Relaxed structures from a DFT study of iPr-amd adsorbed on Al/Co-terminated CoAl(110)

They can include metastable forms and reference structures, such as a clean host or a free molecule. Learned potentials proposed many of the starting structures, and made any amorphous part.

A slab (Al56C8Co56H17N2), relaxed in rev-vdW-DF2 with the first 56 atoms held:
139
Lattice="13.9062 0 0 -4.6354 11.472 0 0 0 25" pbc="T T F"
Al 0 0 6
Al 6.953 0 6
Co 4.635 0.819 6
Co 11.589 0.819 6
Al 2.318 1.639 6
Al 9.271 1.639 6
Co 0 2.458 6
Co 6.953 2.458 6
Al 4.635 3.278 6
Al 11.589 3.278 6
Co 2.318 4.097 6
Co 9.271 4.097 6
Al 0 4.917 6
Al 6.953 4.917 6
Co -2.318 5.736 6
Co 4.635 5.736 6
Al 2.318 6.555 6
Al 9.271 6.555 6
Co 0 7.375 6
Co 6.953 7.375 6
Al -2.318 8.194 6
Al 4.635 8.194 6
Co 2.318 9.014 6
Co 9.271 9.014 6
Al 0 9.833 6
Al 6.953 9.833 6
Co -2.318 10.653 6
Co 4.635 10.653 6
Al 3.477 0 8.007
Al 10.43 0 8.007
Co 1.159 0.819 8.007
Co 8.112 0.819 8.007
Al 5.794 1.639 8.007
Al 12.747 1.639 8.007
Co 3.477 2.458 8.007
Co 10.43 2.458 8.007
Al 1.159 3.278 8.007
Al 8.112 3.278 8.007
Co -1.159 4.097 8.007
Co 5.794 4.097 8.007
Al 3.477 4.917 8.007
Al 10.43 4.917 8.007
Co 1.159 5.736 8.007
Co 8.112 5.736 8.007
Al -1.159 6.555 8.007
Al 5.794 6.555 8.007
Co 3.477 7.375 8.007
Co 10.43 7.375 8.007
Al 1.159 8.194 8.007
Al 8.112 8.194 8.007
Co -1.159 9.014 8.007
Co 5.794 9.014 8.007
Al -3.477 9.833 8.007
Al 3.477 9.833 8.007
Co 1.159 10.653 8.007
Co 8.112 10.653 8.007
Al 6.957 0.009 10.006
Al 13.899 0.007 10.014
Co 4.636 0.816 9.995
Co 11.582 0.827 9.989
Al 2.318 1.634 10.01
Al 9.27 1.643 10.016
Co -0.003 2.46 9.988
Co 6.951 2.46 9.994
Al 4.634 3.276 10.016
Al 11.585 3.284 10.01
Co 2.32 4.091 9.991
Co 9.268 4.099 9.997
Al -0.004 4.914 10.015
Al 6.95 4.911 10.008
Co 4.639 5.734 9.989
Co -2.327 5.756 10.019
Al 2.326 6.548 10.001
Al 9.268 6.553 10.012
Co -0.01 7.375 10.032
Co 6.945 7.365 9.971
Al 4.639 8.195 10.003
Co 2.331 9.024 9.971
Co 9.286 9.019 10.01
Al 0.005 9.835 10.025
Al 6.945 9.836 9.994
Co 4.634 10.655 9.988
Al -2.299 8.195 10.062
Co -2.312 10.619 10.054
Co 1.163 0.828 11.93
Co 8.106 0.825 11.936
Co 3.47 2.455 11.941
Co 10.433 2.465 11.94
Co -1.17 4.093 11.935
Co 5.796 4.098 11.937
Co 1.175 5.725 11.924
Co 8.089 5.726 11.925
Co 3.499 7.376 11.921
Co 5.782 9.02 11.929
Co 1.193 10.679 11.93
Co 8.06 10.659 11.913
Co 10.457 7.364 11.973
Al 1.229 8.195 11.992
Al 8.057 8.188 12.006
Al 3.481 0.008 12.103
Al 10.411 0.013 12.136
Al 12.747 1.639 12.126
Al 5.792 1.654 12.136
Al 1.153 3.271 12.116
Al 8.114 3.273 12.135
Al 3.486 4.911 12.12
Al 10.426 4.919 12.127
Al 5.788 6.555 12.13
Co -1.1 8.994 12.107
Al 3.497 9.843 12.114
Al -3.571 9.876 12.188
Al -1.148 6.515 12.276
N -3.348 8.536 13.606
N -1.012 7.831 13.808
C -1.968 8.852 13.92
H 8.765 7.728 14.24
H 0.952 5.848 14.276
H 2.013 8.059 14.492
C 9.642 8.176 14.749
H 1.038 9.532 14.696
H -2.48 10.75 14.8
H 8.781 10.174 14.883
H -0.757 10.348 14.935
H 10.57 6.228 15.019
C -0.075 7.641 14.986
C -1.77 9.929 14.971
H -0.586 5.515 15.122
C 0.299 6.169 15.114
C 1.185 8.508 15.066
C 10.223 7.075 15.63
C 9.103 9.362 15.554
H -0.703 7.89 15.857
H 0.867 6.012 16.046
H -1.943 9.547 15.993
H 1.518 8.566 16.115
H 8.219 9.029 16.121
H -2.84 7.437 16.239
H 9.451 6.707 16.322
H 9.826 9.764 16.275

A slab (Al56C8Co56H17N2), relaxed in rev-vdW-DF2 with the first 56 atoms held:
139
Lattice="13.9062 0 0 -4.6354 11.472 0 0 0 25" pbc="T T F"
Al 0 0 6
Al 6.953 0 6
Co 4.635 0.819 6
Co 11.589 0.819 6
Al 2.318 1.639 6
Al 9.271 1.639 6
Co 0 2.458 6
Co 6.953 2.458 6
Al 4.635 3.278 6
Al 11.589 3.278 6
Co 2.318 4.097 6
Co 9.271 4.097 6
Al 0 4.917 6
Al 6.953 4.917 6
Co -2.318 5.736 6
Co 4.635 5.736 6
Al 2.318 6.555 6
Al 9.271 6.555 6
Co 0 7.375 6
Co 6.953 7.375 6
Al -2.318 8.194 6
Al 4.635 8.194 6
Co 2.318 9.014 6
Co 9.271 9.014 6
Al 0 9.833 6
Al 6.953 9.833 6
Co -2.318 10.653 6
Co 4.635 10.653 6
Al 3.477 0 8.007
Al 10.43 0 8.007
Co 1.159 0.819 8.007
Co 8.112 0.819 8.007
Al 5.794 1.639 8.007
Al 12.747 1.639 8.007
Co 3.477 2.458 8.007
Co 10.43 2.458 8.007
Al 1.159 3.278 8.007
Al 8.112 3.278 8.007
Co -1.159 4.097 8.007
Co 5.794 4.097 8.007
Al 3.477 4.917 8.007
Al 10.43 4.917 8.007
Co 1.159 5.736 8.007
Co 8.112 5.736 8.007
Al -1.159 6.555 8.007
Al 5.794 6.555 8.007
Co 3.477 7.375 8.007
Co 10.43 7.375 8.007
Al 1.159 8.194 8.007
Al 8.112 8.194 8.007
Co -1.159 9.014 8.007
Co 5.794 9.014 8.007
Al -3.477 9.833 8.007
Al 3.477 9.833 8.007
Co 1.159 10.653 8.007
Co 8.112 10.653 8.007
Al 6.957 0.006 10.016
Co 4.638 0.83 10.026
Co 11.586 0.825 9.995
Al 2.313 1.635 10.024
Al 9.266 1.645 10.012
Co 0.003 2.455 9.995
Co 6.939 2.477 10.017
Al 11.59 3.278 10.017
Co 9.272 4.1 9.997
Al 0.005 4.912 10.011
Al 6.959 4.922 10.013
Co -2.315 5.73 9.995
Co 4.628 5.725 10.011
Al 2.314 6.561 10.014
Al 9.278 6.556 10.008
Co -0.004 7.37 9.99
Co 6.966 7.386 9.973
Al -2.322 8.184 10.007
Al 4.638 8.206 9.996
Co 2.318 9.018 9.987
Co 9.269 9.013 9.988
Al 0 9.821 9.995
Al 6.954 9.842 10.012
Co -2.337 10.639 9.965
Co 4.638 10.66 9.994
Al 9.26 11.471 10.007
Al 4.631 3.264 10.062
Co 2.348 4.08 10.054
Co 1.125 0.791 11.933
Co 8.117 0.829 11.941
Co 10.424 2.459 11.938
Co -1.151 4.099 11.94
Co 1.149 5.731 11.932
Co 8.132 5.761 11.926
Co 3.488 7.42 11.913
Co 10.433 7.367 11.937
Co -1.165 8.989 11.922
Co 5.791 9.038 11.931
Co 1.154 10.632 11.915
Co 8.108 10.659 11.938
Co 5.798 4.078 11.98
Al 5.819 6.612 12.007
Al -1.196 11.404 11.97
Al 10.429 0.009 12.14
Al 12.735 1.646 12.134
Co 3.481 2.405 12.097
Al 1.152 3.271 12.107
Al 8.115 3.288 12.125
Al 10.438 4.912 12.135
Al -1.159 6.548 12.141
Al 1.159 8.185 12.121
Al 8.115 8.211 12.125
Al -3.488 9.809 12.119
Al 3.474 9.854 12.136
Al 5.84 1.624 12.242
Al 3.466 5.009 12.195
N 4.66 4.349 13.622
N 4.543 1.915 13.763
C 3.922 3.144 13.959
H 0.169 11.371 14.049
H 5.916 5.881 14.196
H 2.273 0.397 14.49
C 4.438 0.738 14.693
C 5.262 5.168 14.739
H 2.077 2.534 14.924
H 2.357 4.281 14.892
H 3.566 6.536 14.869
C 2.847 3.306 15.014
H 6.879 3.747 15.038
C 3.077 0.301 15.238
H 6.458 1.137 15.414
C 4.283 6.032 15.538
H -1.492 10.707 15.505
C 6.185 4.356 15.636
C 5.467 0.876 15.813
H 3.268 3.261 16.034
H 2.787 0.857 16.14
H 4.856 6.815 16.06
H 5.618 3.692 16.303
H 6.777 5.034 16.268
H 3.727 5.467 16.298
H 0.914 11.386 16.342
H 5.165 1.638 16.546

A slab (Al56C8Co56H17N2), relaxed in rev-vdW-DF2 with the first 56 atoms held:
139
Lattice="13.9062 0 0 -4.6354 11.472 0 0 0 25" pbc="T T F"
Al 0 0 6
Al 6.953 0 6
Co 4.635 0.819 6
Co 11.589 0.819 6
Al 2.318 1.639 6
Al 9.271 1.639 6
Co 0 2.458 6
Co 6.953 2.458 6
Al 4.635 3.278 6
Al 11.589 3.278 6
Co 2.318 4.097 6
Co 9.271 4.097 6
Al 0 4.917 6
Al 6.953 4.917 6
Co -2.318 5.736 6
Co 4.635 5.736 6
Al 2.318 6.555 6
Al 9.271 6.555 6
Co 0 7.375 6
Co 6.953 7.375 6
Al -2.318 8.194 6
Al 4.635 8.194 6
Co 2.318 9.014 6
Co 9.271 9.014 6
Al 0 9.833 6
Al 6.953 9.833 6
Co -2.318 10.653 6
Co 4.635 10.653 6
Al 3.477 0 8.007
Al 10.43 0 8.007
Co 1.159 0.819 8.007
Co 8.112 0.819 8.007
Al 5.794 1.639 8.007
Al 12.747 1.639 8.007
Co 3.477 2.458 8.007
Co 10.43 2.458 8.007
Al 1.159 3.278 8.007
Al 8.112 3.278 8.007
Co -1.159 4.097 8.007
Co 5.794 4.097 8.007
Al 3.477 4.917 8.007
Al 10.43 4.917 8.007
Co 1.159 5.736 8.007
Co 8.112 5.736 8.007
Al -1.159 6.555 8.007
Al 5.794 6.555 8.007
Co 3.477 7.375 8.007
Co 10.43 7.375 8.007
Al 1.159 8.194 8.007
Al 8.112 8.194 8.007
Co -1.159 9.014 8.007
Co 5.794 9.014 8.007
Al -3.477 9.833 8.007
Al 3.477 9.833 8.007
Co 1.159 10.653 8.007
Co 8.112 10.653 8.007
Al 6.956 0.005 10.007
Co 4.624 0.838 10.008
Co 11.614 0.822 10.022
Al 9.277 1.635 10.022
Co 0.012 2.456 10.043
Co 6.949 2.456 10.004
Al 11.586 3.276 9.999
Co 2.31 4.087 10.008
Co 9.269 4.086 9.995
Al -0.008 4.937 9.999
Al 6.954 4.907 10.011
Co 4.649 5.73 9.979
Co 11.579 5.732 9.986
Al 9.265 6.542 10.007
Al 2.332 6.568 9.986
Co 0.006 7.383 9.985
Co 6.953 7.368 9.989
Al -2.313 8.177 10.001
Al 4.642 8.194 10.012
Co 2.329 9.019 9.992
Co 9.263 9.005 9.989
Al 0.012 9.83 10.009
Al 6.949 9.829 10.012
Co -2.325 10.654 10
Co 4.638 10.652 9.991
Al -4.635 11.471 10.014
Al 2.302 1.629 10.062
Al 4.62 3.264 10.054
Co 8.104 0.802 11.943
Co 10.479 2.44 11.945
Co -1.191 4.109 11.904
Co 8.113 5.709 11.937
Co 1.195 5.813 11.894
Co 10.435 7.313 11.928
Co 3.482 7.377 11.931
Co -1.132 8.955 11.925
Co 5.799 9.004 11.939
Co 8.129 10.604 11.931
Co 1.204 10.651 11.933
Co 5.818 4.101 11.952
Al 3.509 4.935 12.03
Al 10.43 -0.001 12.088
Co 1.234 0.572 12.081
Al 5.778 1.638 12.137
Co 3.386 2.362 12.075
Al 8.14 3.249 12.134
Al 1.095 3.43 12.087
Al 10.419 4.888 12.142
Al -1.145 6.532 12.129
Al 5.799 6.559 12.13
Al 1.18 8.221 12.146
Al 8.117 8.151 12.112
Al -3.436 9.691 12.059
Al 3.498 9.82 12.142
Al -1.082 11.365 12.071
Al 12.84 1.707 12.203
N 2.021 2.673 13.598
N 0.214 1.037 13.713
H 7.983 11.036 13.783
C 1.568 1.344 13.921
H 2.302 4.618 14.206
C 13.317 0.059 14.534
C 2.262 3.638 14.733
H -3.891 9.778 14.691
H 3.447 0.94 14.846
H 4.414 3.313 14.779
H 11.844 1.635 14.903
H -2.265 11.013 14.868
C 2.403 0.629 14.967
H 0.127 3.859 15.099
C 9.313 10.369 15.296
C 12.409 0.87 15.46
C 3.588 3.502 15.482
H 8.492 9.689 15.576
C 1.057 3.709 15.668
H 11.69 0.203 15.96
H 2.083 0.894 15.989
H 3.799 4.449 16.002
H 13.008 1.378 16.23
H 3.573 2.706 16.239
H -4.095 10.69 16.22
H 0.955 2.797 16.275
H 1.181 4.555 16.36

A slab (Al56C8Co56H17N2), relaxed in rev-vdW-DF2 with the first 56 atoms held:
139
Lattice="13.9062 0 0 -4.6354 11.472 0 0 0 25" pbc="T T F"
Al 0 0 6
Al 6.953 0 6
Co 4.635 0.819 6
Co 11.589 0.819 6
Al 2.318 1.639 6
Al 9.271 1.639 6
Co 0 2.458 6
Co 6.953 2.458 6
Al 4.635 3.278 6
Al 11.589 3.278 6
Co 2.318 4.097 6
Co 9.271 4.097 6
Al 0 4.917 6
Al 6.953 4.917 6
Co -2.318 5.736 6
Co 4.635 5.736 6
Al 2.318 6.555 6
Al 9.271 6.555 6
Co 0 7.375 6
Co 6.953 7.375 6
Al -2.318 8.194 6
Al 4.635 8.194 6
Co 2.318 9.014 6
Co 9.271 9.014 6
Al 0 9.833 6
Al 6.953 9.833 6
Co -2.318 10.653 6
Co 4.635 10.653 6
Al 3.477 0 8.007
Al 10.43 0 8.007
Co 1.159 0.819 8.007
Co 8.112 0.819 8.007
Al 5.794 1.639 8.007
Al 12.747 1.639 8.007
Co 3.477 2.458 8.007
Co 10.43 2.458 8.007
Al 1.159 3.278 8.007
Al 8.112 3.278 8.007
Co -1.159 4.097 8.007
Co 5.794 4.097 8.007
Al 3.477 4.917 8.007
Al 10.43 4.917 8.007
Co 1.159 5.736 8.007
Co 8.112 5.736 8.007
Al -1.159 6.555 8.007
Al 5.794 6.555 8.007
Co 3.477 7.375 8.007
Co 10.43 7.375 8.007
Al 1.159 8.194 8.007
Al 8.112 8.194 8.007
Co -1.159 9.014 8.007
Co 5.794 9.014 8.007
Al -3.477 9.833 8.007
Al 3.477 9.833 8.007
Co 1.159 10.653 8.007
Co 8.112 10.653 8.007
Al 0.002 0.006 10.016
Co 4.632 0.825 9.992
Co 11.59 0.831 10.032
Al 2.315 1.647 10.009
Al 9.265 1.633 10.019
Co -0.016 2.478 10.023
Co 6.954 2.455 9.993
Al 4.635 3.278 10.017
Co 2.316 4.101 9.997
Al 0.002 4.922 10.015
Al 6.959 4.912 10.012
Co 4.639 5.729 9.995
Co 11.577 5.724 10.016
Al 2.326 6.555 10.011
Al 9.267 6.558 10.012
Co 0.013 7.385 9.973
Co 6.95 7.369 9.988
Al -2.315 8.205 9.993
Al 4.632 8.182 10.005
Co 2.317 9.012 9.983
Co 9.27 9.02 9.987
Al 0.004 9.843 10.005
Al 6.954 9.823 10.002
Co 4.619 10.639 9.967
Co -2.314 10.662 9.987
Al 2.306 11.47 10.005
Al 11.589 3.27 10.073
Co 9.305 4.079 10.055
Co 1.17 0.834 11.93
Co 8.074 0.791 11.926
Co 3.47 2.458 11.938
Co 5.801 4.096 11.94
Co 8.112 5.728 11.935
Co 1.177 5.754 11.93
Co 3.488 7.367 11.936
Co 10.438 7.411 11.909
Co -1.147 9.039 11.917
Co 5.781 8.982 11.922
Co 8.117 10.629 11.931
Co 1.153 10.657 11.935
Co -1.158 4.101 12.015
Al -1.135 6.605 12.003
Al 5.763 11.4 11.982
Al 3.478 0.01 12.139
Al 5.78 1.643 12.134
Co 10.43 2.392 12.087
Al 1.161 3.284 12.124
Al 8.103 3.272 12.094
Al 3.485 4.911 12.135
Al 5.799 6.542 12.142
Al 1.172 8.21 12.115
Al 8.11 8.177 12.112
Al -3.461 9.848 12.104
Al 3.459 9.809 12.111
Al 12.787 1.625 12.247
Al 10.429 5.009 12.247
N 11.606 4.32 13.688
N 11.489 1.868 13.774
C 10.829 3.104 13.903
H 8.01 10.779 14.133
H -0.684 6.691 14.421
H 5.593 10.58 14.505
H -2.452 6.914 14.631
H 9.214 0.544 14.757
H 8.926 2.503 14.773
H 0.353 4.426 14.752
C 11.392 0.906 14.942
C 9.724 3.235 14.944
H 9.276 4.238 14.88
C 12.63 0.019 14.991
H 13.566 0.596 14.966
C -1.759 4.865 14.983
C -1.568 6.373 15.004
C 10.134 0.042 15.083
H -0.589 3.058 15.396
C -0.48 4.152 15.42
H 11.374 4.655 15.738
H 11.44 1.573 15.82
H 7.975 10.878 15.906
H 10.086 3.092 15.979
H -1.378 6.696 16.04
H 5.376 11.227 16.14
H -0.213 4.451 16.446
